Relaxed structures from a DFT study of CH2CCH adsorbed on Rh(211)

They can include metastable forms and reference structures, such as a clean host or a free molecule. Learned potentials proposed many of the starting structures, and made any amorphous part.

A slab (C3H3Rh72), relaxed in rev-vdW-DF2 with the first 36 atoms held:
78
Lattice="10.4379 0 0 -2.0876 10.227 0 0 0 25" pbc="T T F"
Rh 9.394 0.852 6
Rh 7.307 2.557 6
Rh 5.219 4.261 6
Rh 3.131 5.966 6
Rh 1.044 7.67 6
Rh -1.044 9.375 6
Rh 3.479 0 6.778
Rh 1.392 1.704 6.778
Rh -0.696 3.409 6.778
Rh 7.654 5.114 6.778
Rh 5.567 6.818 6.778
Rh 3.479 8.523 6.778
Rh 5.915 0.852 7.556
Rh 3.827 2.557 7.556
Rh 1.74 4.261 7.556
Rh -0.348 5.966 7.556
Rh 8.002 7.67 7.556
Rh 5.915 9.375 7.556
Rh 0 0 8.334
Rh 8.35 1.704 8.334
Rh 6.263 3.409 8.334
Rh 4.175 5.114 8.334
Rh 2.088 6.818 8.334
Rh 0 8.523 8.334
Rh 2.436 0.852 9.112
Rh 0.348 2.557 9.112
Rh 8.698 4.261 9.112
Rh 6.611 5.966 9.112
Rh 4.523 7.67 9.112
Rh 2.436 9.375 9.112
Rh 6.959 0 9.89
Rh 4.871 1.704 9.89
Rh 2.783 3.409 9.89
Rh 0.696 5.114 9.89
Rh -1.392 6.818 9.89
Rh 6.959 8.523 9.89
Rh 3.127 5.961 10.642
Rh 9.385 0.841 10.677
Rh 7.298 2.539 10.661
Rh 5.21 4.246 10.653
Rh 1.03 7.658 10.653
Rh -1.059 9.363 10.661
Rh 1.366 1.677 11.402
Rh 9.72 3.379 11.402
Rh 7.635 5.084 11.391
Rh 5.549 6.792 11.397
Rh 3.458 8.5 11.397
Rh 1.367 10.202 11.391
Rh 5.923 0.846 12.175
Rh 3.824 2.552 12.17
Rh 1.739 4.261 12.166
Rh -0.352 5.962 12.169
Rh 7.994 7.676 12.175
Rh 5.907 9.365 12.173
Rh 6.271 3.381 13.028
Rh 4.172 5.106 13.031
Rh 2.08 6.813 13.031
Rh -0.03 8.525 13.028
Rh 10.42 0.014 13.175
Rh 8.368 1.69 13.175
Rh 2.464 0.837 13.693
Rh 0.398 2.62 13.742
Rh 8.677 4.286 13.693
Rh 6.588 5.913 13.691
Rh 4.478 7.616 13.674
Rh 2.388 9.342 13.691
Rh 4.845 1.646 14.408
Rh 2.801 3.392 14.414
Rh 0.675 5.128 14.413
Rh 8.994 6.781 14.408
Rh 6.891 8.415 14.462
Rh 4.779 10.14 14.463
C 9.42 0.881 14.843
C 6.524 10.121 15.484
C -0.209 1.873 15.567
H 0.628 1.453 16.145
H 9.649 2.606 16.146
H 6.485 10.076 16.587

A slab (C3H3Rh72), relaxed in rev-vdW-DF2 with the first 36 atoms held:
78
Lattice="10.4379 0 0 -2.0876 10.227 0 0 0 25" pbc="T T F"
Rh 9.394 0.852 6
Rh 7.307 2.557 6
Rh 5.219 4.261 6
Rh 3.131 5.966 6
Rh 1.044 7.67 6
Rh -1.044 9.375 6
Rh 3.479 0 6.778
Rh 1.392 1.704 6.778
Rh -0.696 3.409 6.778
Rh 7.654 5.114 6.778
Rh 5.567 6.818 6.778
Rh 3.479 8.523 6.778
Rh 5.915 0.852 7.556
Rh 3.827 2.557 7.556
Rh 1.74 4.261 7.556
Rh -0.348 5.966 7.556
Rh 8.002 7.67 7.556
Rh 5.915 9.375 7.556
Rh 0 0 8.334
Rh 8.35 1.704 8.334
Rh 6.263 3.409 8.334
Rh 4.175 5.114 8.334
Rh 2.088 6.818 8.334
Rh 0 8.523 8.334
Rh 2.436 0.852 9.112
Rh 0.348 2.557 9.112
Rh 8.698 4.261 9.112
Rh 6.611 5.966 9.112
Rh 4.523 7.67 9.112
Rh 2.436 9.375 9.112
Rh 6.959 0 9.89
Rh 4.871 1.704 9.89
Rh 2.783 3.409 9.89
Rh 0.696 5.114 9.89
Rh -1.392 6.818 9.89
Rh 6.959 8.523 9.89
Rh 9.386 0.835 10.646
Rh 7.293 2.537 10.648
Rh 3.119 5.953 10.649
Rh 5.209 4.246 10.654
Rh 1.029 7.651 10.656
Rh -1.053 9.359 10.651
Rh 1.373 1.683 11.397
Rh 9.71 3.373 11.406
Rh 7.623 5.074 11.411
Rh 5.548 6.8 11.397
Rh 3.457 8.502 11.405
Rh 1.374 10.203 11.402
Rh 5.908 0.852 12.172
Rh 3.825 2.56 12.18
Rh 1.74 4.262 12.176
Rh -0.355 5.96 12.181
Rh 8.004 7.67 12.174
Rh 5.909 9.379 12.177
Rh 10.432 0 13.021
Rh 4.182 5.109 13.015
Rh 2.095 6.815 13.029
Rh -0.002 8.525 13.032
Rh 8.39 1.717 13.113
Rh 6.28 3.424 13.136
Rh 2.417 0.827 13.691
Rh 0.374 2.558 13.701
Rh 8.733 4.3 13.726
Rh 6.601 5.992 13.706
Rh 4.511 7.647 13.701
Rh 2.422 9.36 13.712
Rh 2.734 3.371 14.416
Rh 0.688 5.09 14.419
Rh 9.017 6.809 14.419
Rh 6.924 8.482 14.412
Rh 4.848 10.202 14.422
Rh 4.767 1.667 14.492
C 7.69 1.814 15.028
C 6.564 2.696 15.024
H 8.382 1.784 15.885
C 5.588 2.949 16.026
H 5.089 3.921 16.062
H 5.651 2.408 16.979

A slab (C3H3Rh72), relaxed in rev-vdW-DF2 with the first 36 atoms held:
78
Lattice="10.4379 0 0 -2.0876 10.227 0 0 0 25" pbc="T T F"
Rh 9.394 0.852 6
Rh 7.307 2.557 6
Rh 5.219 4.261 6
Rh 3.131 5.966 6
Rh 1.044 7.67 6
Rh -1.044 9.375 6
Rh 3.479 0 6.778
Rh 1.392 1.704 6.778
Rh -0.696 3.409 6.778
Rh 7.654 5.114 6.778
Rh 5.567 6.818 6.778
Rh 3.479 8.523 6.778
Rh 5.915 0.852 7.556
Rh 3.827 2.557 7.556
Rh 1.74 4.261 7.556
Rh -0.348 5.966 7.556
Rh 8.002 7.67 7.556
Rh 5.915 9.375 7.556
Rh 0 0 8.334
Rh 8.35 1.704 8.334
Rh 6.263 3.409 8.334
Rh 4.175 5.114 8.334
Rh 2.088 6.818 8.334
Rh 0 8.523 8.334
Rh 2.436 0.852 9.112
Rh 0.348 2.557 9.112
Rh 8.698 4.261 9.112
Rh 6.611 5.966 9.112
Rh 4.523 7.67 9.112
Rh 2.436 9.375 9.112
Rh 6.959 0 9.89
Rh 4.871 1.704 9.89
Rh 2.783 3.409 9.89
Rh 0.696 5.114 9.89
Rh -1.392 6.818 9.89
Rh 6.959 8.523 9.89
Rh 9.387 0.833 10.643
Rh 7.296 2.541 10.657
Rh 5.203 4.248 10.65
Rh 3.118 5.953 10.652
Rh 1.034 7.657 10.651
Rh -1.053 9.36 10.653
Rh 1.377 1.679 11.392
Rh 9.723 3.383 11.394
Rh 7.627 5.085 11.401
Rh 5.543 6.797 11.395
Rh 3.459 8.501 11.403
Rh 1.374 10.204 11.399
Rh 5.907 0.841 12.179
Rh 3.84 2.555 12.189
Rh 1.747 4.256 12.179
Rh -0.368 5.946 12.191
Rh 7.998 7.674 12.176
Rh 5.912 9.384 12.177
Rh 10.422 0.004 13.028
Rh 4.182 5.097 13.024
Rh 2.09 6.82 13.035
Rh -0.001 8.522 13.034
Rh 8.376 1.709 13.087
Rh 6.258 3.415 13.115
Rh 2.41 0.83 13.684
Rh 0.385 2.547 13.697
Rh 6.591 6.005 13.702
Rh 4.507 7.641 13.694
Rh 2.409 9.338 13.696
Rh 8.742 4.313 13.765
Rh 2.748 3.368 14.421
Rh 0.708 5.095 14.418
Rh 9.019 6.829 14.42
Rh 6.91 8.496 14.418
Rh 4.755 1.657 14.509
Rh 4.85 10.178 14.471
C 7.467 2.686 14.642
H 8.051 3.4 15.346
C 6.681 1.735 15.379
C 5.735 1.964 16.412
H 5.605 2.981 16.802
H 5.444 1.156 17.086

A slab (C3H3Rh72), relaxed in rev-vdW-DF2 with the first 36 atoms held:
78
Lattice="10.4379 0 0 -2.0876 10.227 0 0 0 25" pbc="T T F"
Rh 9.394 0.852 6
Rh 7.307 2.557 6
Rh 5.219 4.261 6
Rh 3.131 5.966 6
Rh 1.044 7.67 6
Rh -1.044 9.375 6
Rh 3.479 0 6.778
Rh 1.392 1.704 6.778
Rh -0.696 3.409 6.778
Rh 7.654 5.114 6.778
Rh 5.567 6.818 6.778
Rh 3.479 8.523 6.778
Rh 5.915 0.852 7.556
Rh 3.827 2.557 7.556
Rh 1.74 4.261 7.556
Rh -0.348 5.966 7.556
Rh 8.002 7.67 7.556
Rh 5.915 9.375 7.556
Rh 0 0 8.334
Rh 8.35 1.704 8.334
Rh 6.263 3.409 8.334
Rh 4.175 5.114 8.334
Rh 2.088 6.818 8.334
Rh 0 8.523 8.334
Rh 2.436 0.852 9.112
Rh 0.348 2.557 9.112
Rh 8.698 4.261 9.112
Rh 6.611 5.966 9.112
Rh 4.523 7.67 9.112
Rh 2.436 9.375 9.112
Rh 6.959 0 9.89
Rh 4.871 1.704 9.89
Rh 2.783 3.409 9.89
Rh 0.696 5.114 9.89
Rh -1.392 6.818 9.89
Rh 6.959 8.523 9.89
Rh 3.129 5.949 10.649
Rh 1.039 7.658 10.645
Rh -1.055 9.366 10.639
Rh 9.381 0.847 10.654
Rh 7.301 2.55 10.654
Rh 5.212 4.248 10.654
Rh 1.372 1.683 11.402
Rh 9.725 3.388 11.4
Rh 7.632 5.095 11.402
Rh 5.544 6.792 11.403
Rh 3.465 8.502 11.409
Rh 1.38 10.199 11.421
Rh 5.899 0.841 12.184
Rh 3.826 2.56 12.175
Rh 1.734 4.265 12.181
Rh -0.357 5.966 12.174
Rh 8 7.673 12.176
Rh 5.901 9.366 12.179
Rh 10.424 -0.001 13.03
Rh 8.343 1.706 13.047
Rh 6.262 3.413 13.047
Rh 4.183 5.103 13.025
Rh 2.074 6.793 13.04
Rh -0.044 8.554 12.968
Rh 2.424 0.858 13.703
Rh 0.335 2.543 13.702
Rh 8.694 4.246 13.701
Rh 6.609 5.975 13.701
Rh 4.539 7.662 13.796
Rh 2.39 9.34 13.852
Rh 6.966 0.021 14.417
Rh 4.826 1.684 14.416
Rh 2.744 3.374 14.418
Rh 9.01 6.797 14.444
Rh 6.959 8.505 14.422
Rh 0.657 5.113 14.465
C 1.978 7.495 14.948
C 3.235 7.98 15.299
C 0.883 6.843 15.668
H -0.034 7.51 15.745
H 3.551 8.219 16.323
H 1.131 6.474 16.678

A slab (C3H3Rh72), relaxed in rev-vdW-DF2 with the first 36 atoms held:
78
Lattice="10.4379 0 0 -2.0876 10.227 0 0 0 25" pbc="T T F"
Rh 9.394 0.852 6
Rh 7.307 2.557 6
Rh 5.219 4.261 6
Rh 3.131 5.966 6
Rh 1.044 7.67 6
Rh -1.044 9.375 6
Rh 3.479 0 6.778
Rh 1.392 1.704 6.778
Rh -0.696 3.409 6.778
Rh 7.654 5.114 6.778
Rh 5.567 6.818 6.778
Rh 3.479 8.523 6.778
Rh 5.915 0.852 7.556
Rh 3.827 2.557 7.556
Rh 1.74 4.261 7.556
Rh -0.348 5.966 7.556
Rh 8.002 7.67 7.556
Rh 5.915 9.375 7.556
Rh 0 0 8.334
Rh 8.35 1.704 8.334
Rh 6.263 3.409 8.334
Rh 4.175 5.114 8.334
Rh 2.088 6.818 8.334
Rh 0 8.523 8.334
Rh 2.436 0.852 9.112
Rh 0.348 2.557 9.112
Rh 8.698 4.261 9.112
Rh 6.611 5.966 9.112
Rh 4.523 7.67 9.112
Rh 2.436 9.375 9.112
Rh 6.959 0 9.89
Rh 4.871 1.704 9.89
Rh 2.783 3.409 9.89
Rh 0.696 5.114 9.89
Rh -1.392 6.818 9.89
Rh 6.959 8.523 9.89
Rh 9.383 0.836 10.646
Rh 7.286 2.548 10.643
Rh 5.205 4.254 10.647
Rh 3.125 5.959 10.648
Rh -1.045 9.356 10.642
Rh 1.037 7.652 10.652
Rh 1.365 1.68 11.409
Rh 9.718 3.372 11.414
Rh 7.637 5.093 11.398
Rh 5.549 6.799 11.4
Rh 3.462 8.499 11.402
Rh 1.375 10.206 11.399
Rh 5.915 0.851 12.176
Rh 3.829 2.563 12.176
Rh 1.731 4.248 12.181
Rh -0.344 5.96 12.177
Rh 8.006 7.688 12.18
Rh 5.915 9.364 12.178
Rh 6.257 3.432 13.02
Rh 4.17 5.111 13.032
Rh 2.085 6.813 13.039
Rh 0.008 8.521 13.024
Rh 8.316 1.738 13.064
Rh -2.057 10.212 13.078
Rh 2.478 0.841 13.7
Rh 8.687 4.292 13.707
Rh 6.598 5.974 13.698
Rh 4.512 7.659 13.71
Rh 2.438 9.358 13.701
Rh 0.335 2.517 13.823
Rh 4.838 1.671 14.413
Rh 2.766 3.366 14.419
Rh 0.661 5.063 14.415
Rh 9.016 6.784 14.412
Rh 6.929 8.458 14.437
Rh 4.824 10.194 14.487
C 10.068 0.793 14.912
C 8.72 1.22 14.97
H 0.213 0.542 15.811
C 7.727 1.261 15.989
H 7.095 2.152 16.076
H 7.922 0.732 16.931
